Relaxed structures: Fm-3m Co2FeAl(110) on Fm-3m Al(110)

1 cell of Co2FeAl(110) on 2 of Al(110), with [1-10] along [001]; the film is strained by −0.3% and −0.3% in the plane and +0.4% along its normal. The learned potential PET-MAD placed the film on the substrate, for up to three pairs of terminations. DFT then relaxed up to 6 Å on each side of the interface, with the rest of the substrate held and the rest of the film rigid, and the same atoms of each slab alone.

The interface (24 Al, 12 Co and 6 Fe atoms), relaxed in r2SCAN+rVV10:
42
Lattice="0 3.9777 0 -5.6254 0 0 0 0 38.4" pbc="T T F"
Al -2.813 0.001 7.674
Al 0 0.001 7.674
Al -4.22 1.988 8.993
Al -1.407 1.988 8.993
Al -5.624 3.976 10.466
Al -2.812 3.976 10.466
Al -4.218 1.987 11.835
Al -1.405 1.987 11.835
Al -2.813 0 13.276
Al 0 0 13.276
Al -4.22 1.99 14.753
Al -1.405 1.99 14.754
Al 0 0.002 16.147
Al -2.813 0.002 16.158
Al -4.216 1.991 17.61
Al -1.41 1.991 17.612
Al -2.813 0.003 18.935
Al 0 0.003 18.904
Fe -2.813 1.993 20.829
Al 0 1.993 20.84
Co -4.223 0.004 20.855
Co -1.403 0.004 20.855
Co -4.217 1.993 22.823
Co -1.409 1.993 22.823
Al -2.813 0.004 22.854
Fe 0 0.004 22.864
Co -4.219 0.004 24.843
Co -1.407 0.004 24.843
Fe -2.813 1.993 24.848
Al 0 1.993 24.846
Al -2.813 0.005 26.846
Fe 0 0.005 26.846
Co -4.219 1.994 26.846
Co -1.406 1.994 26.846
Co -4.219 0.005 28.849
Co -1.406 0.005 28.849
Fe -2.813 1.994 28.849
Al 0 1.994 28.849
Al -2.813 0.005 30.851
Fe 0 0.005 30.851
Co -4.219 1.994 30.851
Co -1.406 1.994 30.851

The strained slab of Fm-3m Co2FeAl(110) alone (6 Al, 12 Co and 6 Fe atoms), relaxed in r2SCAN+rVV10:
24
Lattice="0 3.9777 0 -5.6254 0 0 0 0 23.04" pbc="T T F"
Co -4.214 0.009 6.529
Co -1.411 0.009 6.529
Al 0 1.998 6.465
Fe -2.813 1.998 6.603
Al -2.813 0.009 8.54
Fe 0 0.009 8.503
Co -4.223 1.998 8.516
Co -1.402 1.998 8.516
Co -4.223 0.009 10.521
Co -1.402 0.009 10.521
Fe -2.813 1.998 10.525
Al 0 1.998 10.528
Al -2.813 0.009 12.521
Fe 0 0.009 12.521
Co -4.219 1.998 12.521
Co -1.406 1.998 12.521
Co -4.219 0.009 14.524
Co -1.406 0.009 14.524
Fe -2.813 1.998 14.524
Al 0 1.998 14.524
Al -2.813 0.009 16.526
Fe 0 0.009 16.526
Co -4.219 1.998 16.526
Co -1.406 1.998 16.526
